Relaxed structures from a DFT study of CH3C(C)CHC(CH2)CH2 adsorbed on Ru(10-15)

They can include metastable forms and reference structures, such as a clean host or a free molecule. Learned potentials proposed many of the starting structures, and made any amorphous part.

A slab (C7H8Ru80), relaxed in rev-vdW-DF2 with the first 40 atoms held:
95
Lattice="12.5651 0 0 -1.1695 10.7792 0 0 0 22.5" pbc="T T F"
Ru 6.883 0.747 6
Ru 6.591 3.442 6
Ru 6.299 6.136 6
Ru 6.006 8.831 6
Ru 0.308 0.034 6.134
Ru 0.016 2.728 6.134
Ru -0.276 5.423 6.134
Ru -0.569 8.118 6.134
Ru 4.544 1.856 6.804
Ru 4.252 4.551 6.804
Ru 3.96 7.246 6.804
Ru 3.667 9.941 6.804
Ru 10.535 1.143 6.937
Ru 10.242 3.838 6.937
Ru 9.95 6.533 6.937
Ru 9.657 9.227 6.937
Ru 2.498 0.271 7.607
Ru 2.205 2.966 7.607
Ru 1.913 5.661 7.607
Ru 1.621 8.355 7.607
Ru 8.196 2.252 7.741
Ru 7.903 4.947 7.741
Ru 7.611 7.642 7.741
Ru 7.318 10.337 7.741
Ru 0.159 1.381 8.411
Ru -0.134 4.075 8.411
Ru -0.426 6.77 8.411
Ru -0.718 9.465 8.411
Ru 6.149 0.667 8.544
Ru 5.857 3.362 8.544
Ru 5.564 6.057 8.544
Ru 5.272 8.752 8.544
Ru 10.385 2.49 9.214
Ru 10.092 5.185 9.214
Ru 9.8 7.88 9.214
Ru 9.508 10.574 9.214
Ru 3.81 1.777 9.348
Ru 3.518 4.471 9.348
Ru 3.225 7.166 9.348
Ru 2.933 9.861 9.348
Ru 8.343 0.898 10.006
Ru 8.033 3.603 9.996
Ru 7.754 6.3 10.004
Ru 7.476 8.989 10.008
Ru 1.765 0.189 10.113
Ru 1.47 2.883 10.119
Ru 1.183 5.584 10.121
Ru 0.89 8.274 10.116
Ru 5.988 2.018 10.77
Ru 5.702 4.715 10.797
Ru 5.419 7.413 10.796
Ru 5.12 10.092 10.806
Ru 11.981 1.305 10.945
Ru 11.701 3.996 10.916
Ru 11.392 6.68 10.945
Ru 11.094 9.382 10.938
Ru 3.922 0.418 11.637
Ru 3.622 3.143 11.627
Ru 9.663 2.393 11.704
Ru 9.359 5.113 11.724
Ru 3.339 5.815 11.668
Ru 9.049 7.793 11.737
Ru 3.057 8.526 11.67
Ru 8.758 10.493 11.731
Ru 1.595 1.522 12.331
Ru 1.269 4.225 12.34
Ru 0.995 6.93 12.338
Ru 0.696 9.618 12.332
Ru 7.588 0.821 12.444
Ru 7.342 3.541 12.525
Ru 6.942 6.237 12.465
Ru 6.681 8.907 12.468
Ru 11.809 2.674 13.105
Ru 11.523 5.293 13.103
Ru 11.317 8.042 13.084
Ru 11.03 10.742 13.086
Ru 4.729 7.347 13.223
Ru 5.275 1.948 13.284
Ru 5.015 4.689 13.265
Ru 4.447 10.015 13.266
C 9.849 3.712 13.352
H 8.445 1.52 14.28
C 8.7 3.687 14.294
C 7.866 2.482 14.381
H 8.791 5.754 14.942
C 6.526 2.288 14.995
C 5.52 3.344 15.077
C 6.014 0.937 15.178
H 5.904 4.393 15.175
H 6.762 0.131 15.264
C 8.649 4.75 15.369
H 4.669 3.16 15.741
H 5.16 0.816 15.852
H 7.718 4.734 15.949
H 9.478 4.564 16.074

A slab (C7H8Ru80), relaxed in rev-vdW-DF2 with the first 40 atoms held:
95
Lattice="12.5651 0 0 -1.1695 10.7792 0 0 0 22.5" pbc="T T F"
Ru 6.883 0.747 6
Ru 6.591 3.442 6
Ru 6.299 6.136 6
Ru 6.006 8.831 6
Ru 0.308 0.034 6.134
Ru 0.016 2.728 6.134
Ru -0.276 5.423 6.134
Ru -0.569 8.118 6.134
Ru 4.544 1.856 6.804
Ru 4.252 4.551 6.804
Ru 3.96 7.246 6.804
Ru 3.667 9.941 6.804
Ru 10.535 1.143 6.937
Ru 10.242 3.838 6.937
Ru 9.95 6.533 6.937
Ru 9.657 9.227 6.937
Ru 2.498 0.271 7.607
Ru 2.205 2.966 7.607
Ru 1.913 5.661 7.607
Ru 1.621 8.355 7.607
Ru 8.196 2.252 7.741
Ru 7.903 4.947 7.741
Ru 7.611 7.642 7.741
Ru 7.318 10.337 7.741
Ru 0.159 1.381 8.411
Ru -0.134 4.075 8.411
Ru -0.426 6.77 8.411
Ru -0.718 9.465 8.411
Ru 6.149 0.667 8.544
Ru 5.857 3.362 8.544
Ru 5.564 6.057 8.544
Ru 5.272 8.752 8.544
Ru 10.385 2.49 9.214
Ru 10.092 5.185 9.214
Ru 9.8 7.88 9.214
Ru 9.508 10.574 9.214
Ru 3.81 1.777 9.348
Ru 3.518 4.471 9.348
Ru 3.225 7.166 9.348
Ru 2.933 9.861 9.348
Ru 8.342 0.902 10.011
Ru 8.035 3.593 9.996
Ru 7.757 6.294 10.017
Ru 7.468 8.992 10.004
Ru 1.769 0.19 10.118
Ru 1.481 2.889 10.124
Ru 1.178 5.578 10.116
Ru 0.892 8.279 10.12
Ru 6.007 2.021 10.802
Ru 5.719 4.707 10.803
Ru 5.411 7.412 10.796
Ru 5.12 10.092 10.797
Ru 11.968 1.316 10.95
Ru 11.709 3.997 10.948
Ru 11.389 6.688 10.945
Ru 11.086 9.382 10.95
Ru 3.933 0.424 11.643
Ru 3.642 3.117 11.639
Ru 3.342 5.816 11.649
Ru 3.055 8.516 11.638
Ru 9.651 2.356 11.744
Ru 9.339 5.151 11.718
Ru 9.054 7.8 11.716
Ru 8.754 10.492 11.732
Ru 1.574 1.541 12.333
Ru 1.334 4.205 12.328
Ru 1.017 6.957 12.316
Ru 0.688 9.611 12.335
Ru 7.53 0.785 12.481
Ru 6.936 6.242 12.477
Ru 6.678 8.906 12.473
Ru 7.244 3.511 12.595
Ru 11.909 2.633 13.129
Ru 11.381 8.052 13.147
Ru 11.023 10.756 13.093
Ru 5.316 1.937 13.236
C 9.185 3.688 13.189
Ru 5.023 4.637 13.236
Ru 11.615 5.373 13.179
Ru 4.726 7.334 13.231
Ru 4.437 10.021 13.235
C 10.06 3.981 14.329
H 9.099 5.927 14.461
C 10.032 5.399 14.693
H 11.386 2.237 15.016
C -0.162 5.557 15.24
C 11.117 6.197 15.198
C 10.95 7.658 15.215
C 10.474 2.885 15.288
H 9.662 2.147 15.375
H 0.713 6.188 15.41
H 9.919 7.993 15.397
H -0.069 4.55 15.646
H -0.885 8.199 15.831
H 10.73 3.289 16.277

A slab (C7H8Ru80), relaxed in rev-vdW-DF2 with the first 40 atoms held:
95
Lattice="12.5651 0 0 -1.1695 10.7792 0 0 0 22.5" pbc="T T F"
Ru 6.883 0.747 6
Ru 6.591 3.442 6
Ru 6.299 6.136 6
Ru 6.006 8.831 6
Ru 0.308 0.034 6.134
Ru 0.016 2.728 6.134
Ru -0.276 5.423 6.134
Ru -0.569 8.118 6.134
Ru 4.544 1.856 6.804
Ru 4.252 4.551 6.804
Ru 3.96 7.246 6.804
Ru 3.667 9.941 6.804
Ru 10.535 1.143 6.937
Ru 10.242 3.838 6.937
Ru 9.95 6.533 6.937
Ru 9.657 9.227 6.937
Ru 2.498 0.271 7.607
Ru 2.205 2.966 7.607
Ru 1.913 5.661 7.607
Ru 1.621 8.355 7.607
Ru 8.196 2.252 7.741
Ru 7.903 4.947 7.741
Ru 7.611 7.642 7.741
Ru 7.318 10.337 7.741
Ru 0.159 1.381 8.411
Ru -0.134 4.075 8.411
Ru -0.426 6.77 8.411
Ru -0.718 9.465 8.411
Ru 6.149 0.667 8.544
Ru 5.857 3.362 8.544
Ru 5.564 6.057 8.544
Ru 5.272 8.752 8.544
Ru 10.385 2.49 9.214
Ru 10.092 5.185 9.214
Ru 9.8 7.88 9.214
Ru 9.508 10.574 9.214
Ru 3.81 1.777 9.348
Ru 3.518 4.471 9.348
Ru 3.225 7.166 9.348
Ru 2.933 9.861 9.348
Ru 8.346 0.905 10.014
Ru 8.058 3.603 10.009
Ru 7.758 6.299 10.012
Ru 7.454 8.992 9.987
Ru 1.765 0.177 10.145
Ru 1.473 2.885 10.108
Ru 1.18 5.58 10.115
Ru 0.884 8.28 10.144
Ru 6 2.022 10.793
Ru 5.716 4.712 10.786
Ru 5.415 7.403 10.793
Ru 5.116 10.099 10.791
Ru 11.963 1.301 10.92
Ru 11.668 3.989 10.936
Ru 11.385 6.68 10.911
Ru 11.081 9.38 10.945
Ru 3.93 0.428 11.602
Ru 3.625 3.117 11.649
Ru 3.053 8.511 11.608
Ru 9.632 2.408 11.735
Ru 9.341 5.11 11.737
Ru 3.333 5.824 11.656
Ru 9.018 7.804 11.743
Ru 8.724 10.493 11.753
Ru 1.581 1.58 12.309
Ru 1.281 4.223 12.326
Ru 1.01 6.867 12.315
Ru 7.569 0.837 12.463
Ru 7.246 3.513 12.472
Ru 6.94 6.219 12.476
Ru 6.687 8.894 12.468
Ru 0.773 9.599 12.456
Ru 11.901 2.632 13.083
Ru 11.594 5.356 13.072
Ru 11.132 7.925 13.137
Ru 12.063 0.031 13.156
Ru 5.019 4.644 13.215
Ru 5.315 1.991 13.254
Ru 4.72 7.327 13.252
Ru 4.429 10.05 13.304
C -0.534 9.463 14.081
H 2.555 0.459 14.513
C 1.721 10.2 14.633
C 0.702 9.226 14.776
H 1.395 7.157 15.043
C 3.131 10.075 14.987
C 5.098 0.52 15.085
H 3.346 7.895 15.087
C 3.909 8.843 15.089
H 4.494 1.46 15.19
C 0.882 7.965 15.593
H 5.958 0.515 15.761
H 4.74 8.85 15.802
H -0.107 7.573 15.874
H 1.458 8.181 16.507

A slab (C7H8Ru80), relaxed in rev-vdW-DF2 with the first 40 atoms held:
95
Lattice="12.5651 0 0 -1.1695 10.7792 0 0 0 22.5" pbc="T T F"
Ru 6.883 0.747 6
Ru 6.591 3.442 6
Ru 6.299 6.136 6
Ru 6.006 8.831 6
Ru 0.308 0.034 6.134
Ru 0.016 2.728 6.134
Ru -0.276 5.423 6.134
Ru -0.569 8.118 6.134
Ru 4.544 1.856 6.804
Ru 4.252 4.551 6.804
Ru 3.96 7.246 6.804
Ru 3.667 9.941 6.804
Ru 10.535 1.143 6.937
Ru 10.242 3.838 6.937
Ru 9.95 6.533 6.937
Ru 9.657 9.227 6.937
Ru 2.498 0.271 7.607
Ru 2.205 2.966 7.607
Ru 1.913 5.661 7.607
Ru 1.621 8.355 7.607
Ru 8.196 2.252 7.741
Ru 7.903 4.947 7.741
Ru 7.611 7.642 7.741
Ru 7.318 10.337 7.741
Ru 0.159 1.381 8.411
Ru -0.134 4.075 8.411
Ru -0.426 6.77 8.411
Ru -0.718 9.465 8.411
Ru 6.149 0.667 8.544
Ru 5.857 3.362 8.544
Ru 5.564 6.057 8.544
Ru 5.272 8.752 8.544
Ru 10.385 2.49 9.214
Ru 10.092 5.185 9.214
Ru 9.8 7.88 9.214
Ru 9.508 10.574 9.214
Ru 3.81 1.777 9.348
Ru 3.518 4.471 9.348
Ru 3.225 7.166 9.348
Ru 2.933 9.861 9.348
Ru 8.345 0.905 10.011
Ru 8.043 3.601 10.011
Ru 7.758 6.3 10.006
Ru 7.479 8.992 10.008
Ru 1.764 0.192 10.113
Ru 1.477 2.883 10.124
Ru 1.187 5.587 10.122
Ru 0.891 8.282 10.113
Ru 5.998 2.018 10.776
Ru 5.693 4.712 10.79
Ru 5.414 7.408 10.793
Ru 5.123 10.094 10.794
Ru 11.975 1.308 10.947
Ru 11.7 3.993 10.913
Ru 11.395 6.682 10.944
Ru 11.091 9.383 10.939
Ru 3.919 0.426 11.641
Ru 3.622 3.129 11.628
Ru 3.053 8.511 11.649
Ru 9.357 5.101 11.736
Ru 3.34 5.803 11.652
Ru 9.04 7.801 11.744
Ru 8.746 10.497 11.745
Ru 9.648 2.414 11.752
Ru 1.596 1.522 12.333
Ru 1.277 4.229 12.336
Ru 1.025 6.954 12.326
Ru 0.688 9.619 12.333
Ru 7.539 0.781 12.458
Ru 7.276 3.501 12.515
Ru 6.944 6.257 12.46
Ru 6.692 8.899 12.467
Ru 11.841 2.678 13.107
Ru 11.586 5.315 13.088
Ru 11.324 8.039 13.08
Ru 11.022 10.743 13.084
Ru 5.236 1.88 13.249
Ru 4.731 7.345 13.224
Ru 4.44 9.999 13.222
Ru 4.996 4.648 13.277
C 10.031 3.843 13.394
C 8.899 4.12 14.274
C 7.928 3.084 14.545
H 8.334 2.057 14.564
H 8.225 6.164 14.791
H 9.933 5.842 15.043
C 6.564 3.208 15.057
C 8.932 5.382 15.12
C 5.853 4.464 15.24
C 5.872 1.96 15.3
H 6.449 5.342 15.49
H 6.501 1.104 15.569
H 4.947 2.03 15.887
H 4.956 4.376 15.873
H 8.722 5.142 16.174

A slab (C7H8Ru80), relaxed in rev-vdW-DF2 with the first 40 atoms held:
95
Lattice="12.5651 0 0 -1.1695 10.7792 0 0 0 22.5" pbc="T T F"
Ru 6.883 0.747 6
Ru 6.591 3.442 6
Ru 6.299 6.136 6
Ru 6.006 8.831 6
Ru 0.308 0.034 6.134
Ru 0.016 2.728 6.134
Ru -0.276 5.423 6.134
Ru -0.569 8.118 6.134
Ru 4.544 1.856 6.804
Ru 4.252 4.551 6.804
Ru 3.96 7.246 6.804
Ru 3.667 9.941 6.804
Ru 10.535 1.143 6.937
Ru 10.242 3.838 6.937
Ru 9.95 6.533 6.937
Ru 9.657 9.227 6.937
Ru 2.498 0.271 7.607
Ru 2.205 2.966 7.607
Ru 1.913 5.661 7.607
Ru 1.621 8.355 7.607
Ru 8.196 2.252 7.741
Ru 7.903 4.947 7.741
Ru 7.611 7.642 7.741
Ru 7.318 10.337 7.741
Ru 0.159 1.381 8.411
Ru -0.134 4.075 8.411
Ru -0.426 6.77 8.411
Ru -0.718 9.465 8.411
Ru 6.149 0.667 8.544
Ru 5.857 3.362 8.544
Ru 5.564 6.057 8.544
Ru 5.272 8.752 8.544
Ru 10.385 2.49 9.214
Ru 10.092 5.185 9.214
Ru 9.8 7.88 9.214
Ru 9.508 10.574 9.214
Ru 3.81 1.777 9.348
Ru 3.518 4.471 9.348
Ru 3.225 7.166 9.348
Ru 2.933 9.861 9.348
Ru 8.325 0.902 9.993
Ru 8.041 3.598 10.012
Ru 7.755 6.298 10.001
Ru 7.462 8.987 10.012
Ru 1.77 0.195 10.117
Ru 1.473 2.885 10.119
Ru 1.183 5.584 10.116
Ru 0.891 8.274 10.123
Ru 6.013 2.021 10.811
Ru 5.704 4.71 10.798
Ru 5.411 7.402 10.803
Ru 5.132 10.102 10.804
Ru 12.009 1.291 10.937
Ru 11.688 3.987 10.935
Ru 11.389 6.684 10.951
Ru 11.091 9.396 10.951
Ru 3.935 0.427 11.649
Ru 3.639 3.124 11.641
Ru 3.348 5.816 11.648
Ru 3.052 8.511 11.642
Ru 9.652 2.455 11.711
Ru 9.348 5.109 11.697
Ru 9.044 7.8 11.726
Ru 8.772 10.444 11.73
Ru 1.589 1.531 12.342
Ru 1.276 4.235 12.342
Ru 0.983 6.92 12.34
Ru 0.701 9.624 12.339
Ru 7.318 3.556 12.532
Ru 6.958 6.233 12.467
Ru 6.66 8.868 12.484
Ru 7.541 0.809 12.587
Ru 11.934 2.671 13.124
Ru 11.585 5.345 13.13
Ru 11.327 8.057 13.093
Ru 11.005 10.73 13.149
C 9.492 1.027 13.177
Ru 5.301 1.932 13.236
Ru 5.012 4.638 13.233
Ru 4.725 7.323 13.235
Ru 4.442 10.027 13.234
C 10.367 1.207 14.33
C 8.414 3.698 14.481
C 9.86 3.752 14.688
C 10.677 2.545 14.833
H 10.321 10.009 14.801
H 7.992 2.77 14.896
H 7.936 4.589 14.91
C 10.507 5.011 14.97
C 10.723 0.02 15.195
H 9.845 5.847 15.22
H 8.671 10.151 15.321
H 11.404 4.947 15.609
H 11.367 2.578 15.69
H 11.126 0.328 16.169
